Relaxed structures: Im-3m Fe(100) on P4/mmm MnAl(001)

1 cell of Fe(100) on 1 of MnAl(001), with [010] along [100]; the film is strained by −2.3% and −2.3% in the plane and +2.5% along its normal. The learned potential PET-MAD placed the film on the substrate, for up to three pairs of terminations. DFT then relaxed up to 6 Å on each side of the interface, with the rest of the substrate held and the rest of the film rigid, and the same atoms of each slab alone.

The interface (Al4Fe9Mn4), relaxed in r2SCAN+rVV10:
17
Lattice="2.7903 0 0 0 2.7903 0 0 0 38.4" pbc="T T F"
Al 1.395 1.395 6.54
Mn 0 0 8.301
Al 1.395 1.395 10.061
Mn 0 0 11.821
Al 1.395 1.395 13.581
Mn 0 0 15.352
Al 1.395 1.396 17.089
Mn 0 0.001 18.925
Fe 1.395 1.396 20.577
Fe 0 0.001 22.066
Fe 1.395 1.397 23.533
Fe 0 0.002 25.017
Fe 1.395 1.397 26.491
Fe 0 0.002 27.954
Fe 1.395 1.397 29.417
Fe 0 0.002 30.88
Fe 1.395 1.397 32.343

The strained slab of Im-3m Fe(100) alone (Fe9), relaxed in r2SCAN+rVV10:
9
Lattice="2.7903 0 0 0 2.7903 0 0 0 25.6" pbc="T T F"
Fe 1.395 1.385 6.93
Fe 2.79 2.78 8.368
Fe 1.395 1.385 9.86
Fe 2.79 2.78 11.327
Fe 1.395 1.385 12.8
Fe 2.79 2.78 14.263
Fe 1.395 1.385 15.726
Fe 2.79 2.78 17.189
Fe 1.395 1.385 18.652
